Relaxed structures: Ibam Ti6Ge5(010) on Pm-3m YMg(110)

1 cell of Ti6Ge5(010) on 2 of YMg(110), with [001] along [1-10]; the film is strained by +3.4% and −3.9% in the plane and +0.7% along its normal. The learned potential PET-MAD placed the film on the substrate, for up to three pairs of terminations. DFT then relaxed up to 6 Å on each side of the interface, with the rest of the substrate held and the rest of the film rigid, and the same atoms of each slab alone.

The interface (20 Ge, 10 Mg, 24 Ti and 10 Y atoms), relaxed in r2SCAN+rVV10:
64
Lattice="0 5.3775 0 -7.6049 0 0 0 0 43.2" pbc="T T F"
Mg -5.705 2.679 7.346
Mg -1.903 2.679 7.346
Y -3.804 5.367 7.505
Y -0.001 5.367 7.505
Y -3.807 2.687 10.014
Y -0.004 2.687 10.014
Mg -5.704 0 10.102
Mg -1.901 0 10.102
Y -3.803 0 12.731
Y 0 0 12.731
Mg -5.704 2.689 12.731
Mg -1.901 2.689 12.731
Y -3.869 2.72 15.341
Mg -5.763 0.029 15.38
Mg -1.828 0.077 15.393
Y -0.013 2.768 15.543
Y -3.64 5.153 17.913
Mg -1.973 2.524 17.978
Y -7.464 0.092 18.31
Mg -5.738 2.737 18.534
Ge -1.99 0.622 20.233
Ge -3.615 3.254 20.24
Ti -0.877 3.286 20.448
Ti -4.787 0.538 20.464
Ti -7.585 0.615 21.92
Ti -5.704 3.302 21.872
Ti -2.83 1.954 22.442
Ti -2.86 4.648 22.444
Ge -5.118 0.635 22.94
Ge -0.56 3.318 22.921
Ge -1.367 0.601 24.223
Ge -4.336 3.29 24.216
Ti -6.663 1.957 24.596
Ti -6.641 4.65 24.599
Ti -3.703 0.599 25.394
Ti -1.993 3.304 25.382
Ge -5.896 0.628 26.649
Ge -7.407 3.3 26.649
Ti -0.885 0.615 26.718
Ti -4.811 3.308 26.721
Ge -2.847 1.965 27.794
Ge -2.848 4.653 27.818
Ti -4.809 0.618 28.896
Ti -0.887 3.306 28.898
Ge -7.405 0.613 28.966
Ge -5.898 3.315 28.969
Ti -2.015 0.666 30.203
Ti -3.68 3.266 30.199
Ti -6.652 1.962 31.029
Ti -6.653 4.652 31.03
Ge -4.33 0.613 31.366
Ge -1.369 3.312 31.369
Ge -0.593 0.62 32.708
Ge -5.107 3.304 32.707
Ti -2.85 1.962 33.125
Ti -2.851 4.651 33.131
Ti -5.746 0.618 33.614
Ti -7.555 3.307 33.62
Ge -3.794 0.625 35.261
Ti -1.141 0.621 35.267
Ti -4.557 3.31 35.266
Ge -1.906 3.31 35.259
Ge -6.65 1.964 35.898
Ge -6.647 4.659 35.901

The strained slab of Ibam Ti6Ge5(010) alone (20 Ge and 24 Ti atoms), relaxed in r2SCAN+rVV10:
44
Lattice="0 5.3775 0 -7.6049 0 0 0 0 28.8" pbc="T T F"
Ge -1.896 0.629 6.59
Ge -3.796 3.314 6.59
Ti -4.487 0.626 6.724
Ti -1.205 3.317 6.724
Ti -7.601 0.628 8.271
Ti -5.695 3.314 8.272
Ti -2.846 1.971 8.766
Ti -2.846 4.66 8.763
Ge -5.144 0.625 9.163
Ge -0.548 3.317 9.163
Ge -1.376 0.625 10.546
Ge -4.316 3.317 10.547
Ti -6.648 1.971 10.881
Ti -6.648 4.66 10.885
Ti -3.709 0.624 11.691
Ti -1.982 3.318 11.691
Ge -5.893 0.636 12.954
Ti -0.882 0.623 13.024
Ge -7.404 3.308 12.954
Ti -4.808 3.316 13.027
Ge -2.844 1.973 14.1
Ge -2.845 4.661 14.124
Ti -4.806 0.626 15.202
Ti -0.884 3.314 15.204
Ge -7.402 0.621 15.272
Ge -5.895 3.323 15.274
Ti -2.012 0.674 16.508
Ti -3.677 3.274 16.504
Ti -6.649 1.97 17.335
Ti -6.65 4.66 17.336
Ge -4.327 0.621 17.672
Ge -1.366 3.32 17.675
Ge -0.59 0.628 19.014
Ge -5.104 3.312 19.012
Ti -2.847 1.97 19.431
Ti -2.848 4.659 19.436
Ti -5.743 0.626 19.92
Ti -7.552 3.315 19.925
Ge -3.791 0.633 21.567
Ti -1.138 0.629 21.573
Ti -4.554 3.318 21.572
Ge -1.903 3.318 21.565
Ge -6.647 1.972 22.204
Ge -6.644 4.667 22.206

The interface (20 Ge, 10 Mg, 24 Ti and 10 Y atoms), relaxed in r2SCAN+rVV10:
64
Lattice="0 5.3775 0 -7.6049 0 0 0 0 43.2" pbc="T T F"
Mg -5.705 2.679 7.376
Mg -1.903 2.679 7.376
Y -3.804 5.367 7.535
Y -0.001 5.367 7.535
Y -3.807 2.687 10.044
Y -0.004 2.687 10.044
Mg -5.704 0 10.131
Mg -1.901 0 10.131
Y -3.803 0 12.761
Y 0 0 12.761
Mg -5.704 2.689 12.761
Mg -1.901 2.689 12.761
Y -7.585 2.689 15.421
Y -3.71 2.689 15.444
Mg -5.609 0 15.456
Mg -1.933 0 15.492
Mg -5.586 2.687 17.943
Y -7.526 5.376 18.019
Mg -1.911 2.688 18.222
Y -3.869 5.376 18.297
Ge -5.959 1.313 20.24
Ge -5.96 4.059 20.24
Ti -3.823 2.687 20.862
Ge -1.222 2.686 20.951
Ge -2.92 5.376 20.982
Ti -0.376 5.375 21.074
Ti -6.79 2.686 22.489
Ti -4.988 5.373 22.48
Ti -2.081 1.347 23.088
Ti -2.082 4.025 23.083
Ge -4.347 2.684 23.443
Ge -7.409 5.376 23.537
Ge -0.569 2.69 24.808
Ge -3.566 5.372 24.809
Ti -5.86 1.345 25.165
Ti -5.859 4.027 25.164
Ti -1.234 0.044 25.99
Ti -2.895 2.639 25.994
Ge -5.114 2.694 27.227
Ge -6.625 5.366 27.227
Ti -0.103 2.682 27.297
Ti -4.029 5.374 27.3
Ge -2.065 1.342 28.397
Ge -2.065 4.031 28.373
Ge -5.116 0.004 29.547
Ge -6.623 2.679 29.545
Ti -4.027 2.684 29.475
Ti -0.104 5.372 29.477
Ti -1.233 2.733 30.781
Ti -2.898 5.332 30.777
Ti -5.871 1.341 31.614
Ti -5.87 4.03 31.611
Ge -0.596 0.003 31.935
Ge -3.541 2.677 31.933
Ge -7.388 2.689 33.337
Ge -4.355 5.371 33.337
Ti -2.068 1.34 33.713
Ti -2.07 4.028 33.703
Ti -4.938 2.679 34.143
Ti -6.806 5.376 34.145
Ti -3.523 0.005 35.768
Ti -0.618 2.688 35.764
Ge -3.167 2.695 35.904
Ge -0.977 5.375 35.904

The strained slab of Ibam Ti6Ge5(010) alone (20 Ge and 24 Ti atoms), relaxed in r2SCAN+rVV10:
44
Lattice="0 5.3775 0 -7.6049 0 0 0 0 28.8" pbc="T T F"
Ge -5.77 1.344 6.604
Ge -5.769 4.034 6.606
Ge -2.921 0.003 7.174
Ti -0.251 0 7.221
Ti -3.685 2.688 7.222
Ge -1.015 2.687 7.174
Ti -6.666 2.69 8.89
Ti -4.874 5.377 8.891
Ti -1.968 1.344 9.315
Ti -1.968 4.033 9.309
Ge -7.326 0.001 9.779
Ge -4.214 2.687 9.78
Ge -0.502 2.694 11.113
Ge -3.434 5.373 11.115
Ti -5.771 1.344 11.456
Ti -5.77 4.033 11.456
Ti -1.136 0.047 12.29
Ti -2.797 2.643 12.294
Ge -5.016 2.697 13.528
Ge -6.527 5.369 13.528
Ti -3.931 0 13.6
Ti -0.006 2.685 13.597
Ge -1.968 1.345 14.697
Ge -1.967 4.034 14.673
Ge -5.019 0.007 15.847
Ge -6.525 2.683 15.845
Ti -3.929 2.687 15.775
Ti -0.007 5.375 15.777
Ti -1.136 2.736 17.081
Ti -2.8 5.335 17.078
Ti -5.774 1.344 17.914
Ti -5.773 4.033 17.911
Ge -0.498 0.006 18.235
Ge -3.443 2.68 18.233
Ge -7.29 2.692 19.638
Ge -4.258 5.374 19.637
Ti -1.97 1.343 20.013
Ti -1.972 4.031 20.003
Ti -6.708 0.002 20.445
Ti -4.84 2.682 20.443
Ti -3.426 0.008 22.068
Ti -0.52 2.691 22.064
Ge -0.88 0.001 22.204
Ge -3.07 2.698 22.204
